Relaxed structures: Fr2KAlCl6

In Fr2KAlCl6, one K atom in 4 was replaced by Na, Sr or Cs. All runs used one cell of 40 atoms, in which the atoms and the lattice relaxed.

Na substituting for K in Fr2KAlCl6 (Fm-3m), 1 in 4, relaxed in r2SCAN (VASP):
{"group": "Pm-3m", "cell": {"a": 10.619}, "sites": [["Al", "1b", 0.5, 0.5, 0.5], ["Al", "3d", 0, 0, 0.5], ["Cl", "6e", 0, 0, 0.2744], ["Cl", "6f", 0.2803, 0.5, 0.5], ["Cl", "12h", 0, 0.2183, 0.5], ["Fr", "8g", 0.2487, 0.2487, 0.2487], ["K", "3c", 0, 0.5, 0.5], ["Na", "1a", 0, 0, 0]]}

Na substituting for K in Fr2KAlCl6 (Fm-3m), 1 in 4, relaxed in PBEsol (VASP):
{"group": "Pm-3m", "cell": {"a": 10.528}, "sites": [["Al", "1b", 0.5, 0.5, 0.5], ["Al", "3d", 0, 0, 0.5], ["Cl", "6e", 0, 0, 0.274], ["Cl", "6f", 0.2795, 0.5, 0.5], ["Cl", "12h", 0, 0.2196, 0.5], ["Fr", "8g", 0.2487, 0.2487, 0.2487], ["K", "3c", 0, 0.5, 0.5], ["Na", "1a", 0, 0, 0]]}

Sr substituting for K in Fr2KAlCl6 (Fm-3m), 1 in 4, relaxed in r2SCAN (VASP):
{"group": "Pm-3m", "cell": {"a": 10.734}, "sites": [["Al", "1b", 0.5, 0.5, 0.5], ["Al", "3d", 0, 0, 0.5], ["Cl", "6e", 0, 0, 0.2699], ["Cl", "6f", 0.2822, 0.5, 0.5], ["Cl", "12h", 0, 0.2188, 0.5], ["Fr", "8g", 0.2524, 0.2524, 0.2524], ["K", "3c", 0, 0.5, 0.5], ["Sr", "1a", 0, 0, 0]]}

Sr substituting for K in Fr2KAlCl6 (Fm-3m), 1 in 4, relaxed in PBEsol (VASP):
{"group": "Pm-3m", "cell": {"a": 10.638}, "sites": [["Al", "1b", 0.5, 0.5, 0.5], ["Al", "3d", 0, 0, 0.5], ["Cl", "6e", 0, 0, 0.2695], ["Cl", "6f", 0.2803, 0.5, 0.5], ["Cl", "12h", 0, 0.2198, 0.5], ["Fr", "8g", 0.2517, 0.2517, 0.2517], ["K", "3c", 0, 0.5, 0.5], ["Sr", "1a", 0, 0, 0]]}

Cs substituting for K in Fr2KAlCl6 (Fm-3m), 1 in 4, relaxed in r2SCAN (VASP):
{"group": "Pm-3m", "cell": {"a": 10.819}, "sites": [["Al", "1b", 0.5, 0.5, 0.5], ["Al", "3d", 0, 0, 0.5], ["Cl", "6e", 0, 0, 0.29], ["Cl", "6f", 0.2833, 0.5, 0.5], ["Cl", "12h", 0, 0.2187, 0.5], ["Cs", "1a", 0, 0, 0], ["Fr", "8g", 0.2518, 0.2518, 0.2518], ["K", "3c", 0, 0.5, 0.5]]}

Cs substituting for K in Fr2KAlCl6 (Fm-3m), 1 in 4, relaxed in PBEsol (VASP):
{"group": "Pm-3m", "cell": {"a": 10.718}, "sites": [["Al", "1b", 0.5, 0.5, 0.5], ["Al", "3d", 0, 0, 0.5], ["Cl", "6e", 0, 0, 0.288], ["Cl", "6f", 0.2818, 0.5, 0.5], ["Cl", "12h", 0, 0.2195, 0.5], ["Cs", "1a", 0, 0, 0], ["Fr", "8g", 0.2513, 0.2513, 0.2513], ["K", "3c", 0, 0.5, 0.5]]}
